Relaxed surfaces of AlGa5O9 (P-3)

Miller indices refer to the conventional cell with roughly a = 4.9 Å, c = 13.3 Å. A slab's termination, or an adsorbate's site, needn't be the most stable one. Unless it was free, the lattice is the bulk crystal's, which may come from another functional.

A (0001) slab (2 Al, 10 Ga and 18 O atoms), relaxed in r2SCAN+rVV10 with the first 10 atoms held:
30
Lattice="4.937 0 0 -2.4685 4.2755 0 0 0 26.6491" pbc="T T F"
Ga 2.468 1.425 11.338
O -0.747 1.295 12.14
O 1.72 2.981 12.14
O -0.973 4.275 12.14
Ga 0 2.85 12.97
Ga 0 0 13.551
O 0.751 1.552 14.384
O -1.5 2.849 14.384
O 0.749 4.15 14.384
Ga 2.468 1.425 15.22
Ga 0 0 7.638
O -0.856 1.553 7.774
O 1.552 2.758 7.774
O -0.696 4.24 7.774
Al 2.468 1.425 8.644
Al 0 2.85 8.877
O 3.199 0.082 9.878
O 0.94 1.464 9.878
O 3.267 2.73 9.878
Ga 0 0 10.731
Ga 0 2.85 15.777
O 1.698 0.104 16.644
O 3.998 1.419 16.644
O 1.71 2.753 16.644
Ga 0 0 17.65
Ga 2.468 1.425 17.99
O 3.401 0.069 18.9
O 0.827 1.295 18.9
O 3.177 2.911 18.9
Ga 0 2.85 19.02

A (0001) slab (2 Al, 10 Ga and 18 O atoms), relaxed in r2SCAN+rVV10:
30
Lattice="4.937 0 0 -2.4685 4.2755 0 0 0 26.709" pbc="T T F"
Ga 0 2.85 7.651
O 1.641 0.129 7.778
O 4.004 1.357 7.778
O 1.76 2.789 7.778
Ga 0 0 8.69
Ga 2.468 1.425 9.028
O 3.411 0.007 10.034
O 0.769 1.318 10.034
O 3.226 2.951 10.034
Ga 0 2.85 10.883
Ga 0 0 11.473
O -0.783 1.563 12.299
O 1.507 2.816 12.299
O -0.723 4.172 12.299
Al 2.468 1.425 13.115
Al 0 2.85 13.594
O 3.192 0.103 14.41
O 0.962 1.46 14.41
O 3.252 2.713 14.41
Ga 0 0 15.236
Ga 2.468 1.425 15.826
O -0.757 1.325 16.675
O 1.7 2.958 16.675
O -0.943 4.269 16.675
Ga 0 2.85 17.681
Ga 0 0 18.019
O 0.709 1.486 18.931
O -1.536 2.919 18.931
O 0.827 4.146 18.931
Ga 2.468 1.425 19.058

A (11-22) slab (10 Al, 50 Ga and 90 O atoms), relaxed in r2SCAN+rVV10:
150
Lattice="8.5511 0 0 0 14.23 0 0 0 26.0945" pbc="T T F"
O 1.205 7.084 6.889
O 6.741 6.831 7.263
O 4.237 6.842 7.364
O 7.13 9.33 7.437
Ga 5.511 8.351 7.517
Ga 8.307 7.824 7.622
O 4.252 9.686 7.891
Ga 2.636 10.494 7.859
Ga 2.543 6.849 8.042
O 1.057 9.708 8.001
O 6.26 12.05 8.035
O 3.053 12.241 7.991
O 0.18 12.294 7.97
Ga 7.755 10.781 8.395
Ga 5.603 6.02 8.549
O 0.189 0.315 8.585
Ga 4.279 1.087 8.566
Al 1.555 13.256 8.595
Al 7.32 13.441 8.579
O 4.576 2.853 8.708
O 5.898 0.406 8.822
O 7.578 2.898 8.833
O 1.543 3.086 8.764
O 2.699 0.43 8.914
Ga 4.756 11.829 9.047
Ga 0.119 4.406 9.222
O 1.616 5.57 9.302
Ga 3.066 3.854 9.395
O 5.599 7.808 9.465
Ga 0.427 1.779 9.612
O 4.215 5.327 9.569
O 0.016 7.846 9.571
O 2.655 7.935 9.602
O 7.118 5.496 9.656
Ga 6.135 2.591 9.896
Ga 1.227 9.367 9.917
Ga 4.205 8.991 10.053
O 2.812 10.454 10.097
O 5.42 10.472 10.179
O 8.4 10.613 10.264
O 7.104 13.048 10.325
O 1.598 12.945 10.415
O 4.259 13.01 10.453
Ga 7.073 7.384 10.612
Al 2.833 0.173 10.799
Ga 1.456 6.783 10.777
Al 5.758 14.123 10.885
O 4.351 1.222 10.98
O 6.953 1.347 11.091
O 0.099 3.786 11.056
O 1.461 1.365 11.182
O 3.039 3.699 11.277
O 5.653 3.739 11.289
Ga 8.492 12.39 11.326
Ga 4.313 5.299 11.489
Ga 2.838 11.783 11.472
Ga 7.188 4.79 11.698
O 8.444 6.363 11.805
O 1.341 8.647 11.759
O 5.865 6.346 11.852
O 6.945 8.781 11.922
O 2.847 6.394 12.007
O 4.352 8.769 11.956
Ga 5.681 10.404 12.025
Ga 1.431 3.149 12.203
Ga 4.319 2.594 12.376
Ga 8.476 9.775 12.397
O 1.25 11.308 12.478
O 2.778 13.758 12.543
O 7.227 11.366 12.557
O 4.225 11.439 12.722
O 8.431 13.836 12.737
O 5.825 13.866 12.724
Al 7.179 1.119 12.9
Ga 2.836 8.185 12.932
Al 1.372 0.594 13.195
Ga 5.715 7.758 13.163
O 0.12 2.107 13.358
O 2.726 2.077 13.37
O 4.326 4.504 13.372
O 1.324 4.577 13.538
O 5.773 2.185 13.552
O 7.301 4.635 13.616
Ga 0.075 6.168 13.697
Ga 4.232 13.349 13.718
Ga 7.12 12.794 13.892
Ga 2.87 5.539 14.069
O 4.199 7.174 14.139
O 5.704 9.548 14.088
O 1.606 7.162 14.172
O 2.686 9.597 14.242
O 7.21 7.296 14.336
O 0.107 9.58 14.29
Ga 1.363 11.153 14.397
Ga 5.713 4.16 14.622
Ga 4.238 10.644 14.605
Ga 0.059 3.553 14.768
O 2.898 12.204 14.805
O 5.512 12.244 14.817
O 7.09 0.348 14.913
O 1.598 0.366 15.004
O 8.453 12.157 15.038
O 4.2 0.491 15.115
Al 2.793 1.82 15.209
Al 5.718 1.54 15.296
Ga 7.095 9.16 15.318
Ga 1.478 8.559 15.483
O 4.292 2.933 15.641
O 6.953 2.998 15.679
O 1.447 2.895 15.769
O 0.151 5.33 15.83
O 3.131 5.471 15.915
O 5.739 5.489 15.997
Ga 4.346 6.952 16.041
Ga 7.325 6.576 16.178
Ga 2.416 13.352 16.199
O 1.433 10.447 16.439
O 5.896 8.007 16.493
O 8.535 8.097 16.524
O 4.336 10.616 16.526
Ga 8.124 14.164 16.483
O 2.952 8.135 16.63
Ga 5.485 12.089 16.7
O 6.935 10.372 16.792
Ga 8.433 11.537 16.872
Ga 3.795 4.114 17.048
O 5.852 1.283 17.181
O 2.653 1.307 17.272
O 7.008 12.857 17.331
O 0.973 13.045 17.262
O 3.975 13.09 17.387
Ga 4.272 0.626 17.528
O 8.362 1.398 17.51
Al 1.231 2.502 17.516
Al 6.996 2.687 17.499
Ga 2.948 9.923 17.546
Ga 0.796 5.162 17.7
O 8.371 3.649 18.125
O 5.498 3.702 18.103
O 2.291 3.893 18.06
O 7.495 6.235 18.093
Ga 6.008 9.094 18.052
Ga 5.915 5.449 18.236
O 4.299 6.257 18.204
Ga 0.244 8.119 18.472
Ga 3.041 7.592 18.578
O 1.421 6.613 18.658
O 4.314 9.1 18.73
O 1.81 9.112 18.832
O 7.346 8.859 19.205

A (01-12) slab (6 Al, 30 Ga and 54 O atoms), relaxed in r2SCAN+rVV10:
90
Lattice="4.937 0 0 0 15.8506 0 0 0 23.4317" pbc="T T F"
O 0.756 2.51 6.998
O 1.729 5.186 6.985
O 0.745 7.872 7.01
O 1.747 15.699 7.034
O 1.746 10.541 7.091
O 0.801 13.079 7.169
Ga 2.331 1.617 7.416
Ga 0.161 4.283 7.398
Ga 2.309 6.956 7.403
Ga 0.163 9.65 7.461
Ga 0.169 14.841 7.463
Al 2.315 12.205 7.603
O 3.986 0.457 8.003
O 3.438 3.116 7.971
O 3.982 5.776 7.969
O 3.435 8.436 7.994
O 3.976 11.137 8.084
O 3.422 13.634 8.073
Ga 4.918 1.947 8.796
Ga 2.511 4.608 8.782
Ga 4.902 7.263 8.794
Ga 2.513 9.885 8.844
Al 4.912 12.604 8.842
Ga 2.498 15.132 8.864
O 1.719 1.198 9.238
O 0.775 3.857 9.217
O 1.703 6.515 9.223
O 0.769 9.164 9.26
O 1.646 11.847 9.286
O 0.721 14.425 9.324
O 4.186 2.094 10.579
O 3.235 4.751 10.572
O 4.173 7.405 10.587
O 3.224 10.057 10.616
O 4.201 12.708 10.585
O 3.268 15.284 10.643
Ga 0.01 3.979 10.949
Ga 2.472 1.341 10.962
Ga 2.463 6.635 10.957
Ga 0 9.284 10.983
Ga 2.463 11.966 10.985
Al 0.003 14.505 11.02
O 0.971 0.102 11.691
O 1.496 2.796 11.694
O 0.977 5.449 11.704
O 1.492 8.095 11.727
O 0.972 10.748 11.737
O 1.497 13.442 11.741
Ga 0.006 1.578 12.447
Ga 2.468 4.26 12.448
Al 2.465 14.889 12.411
Ga 0.005 6.909 12.475
Ga 2.459 9.565 12.483
Ga 4.933 12.203 12.47
O 3.204 0.836 12.847
O 4.181 3.487 12.816
O 3.232 6.139 12.845
O 4.137 14.111 12.789
O 4.171 8.793 12.86
O 3.22 11.45 12.852
O 0.823 1.697 14.145
O 1.748 14.97 14.107
O 1.699 4.38 14.172
O 0.765 7.029 14.209
O 1.693 9.687 14.214
O 0.749 12.346 14.194
Al 2.494 0.94 14.59
Ga 4.892 3.659 14.587
Ga 2.503 6.281 14.638
Ga 4.894 8.936 14.65
Ga 2.487 11.597 14.636
Ga 4.907 14.263 14.567
O 3.429 2.407 15.348
O 3.971 5.108 15.438
O 3.42 13.087 15.429
O 3.984 15.761 15.359
O 3.423 7.768 15.463
O 3.968 10.428 15.46
Al 0.154 1.339 15.829
Ga 2.305 3.894 15.971
Ga 0.16 6.588 16.029
Ga 2.307 9.261 16.034
Ga 0.137 11.927 16.016
Ga 2.299 14.554 15.968
O 1.668 0.466 16.263
O 0.723 3.003 16.341
O 1.724 5.672 16.422
O 0.74 8.358 16.447
O 1.713 11.034 16.434
O 0.721 13.696 16.398
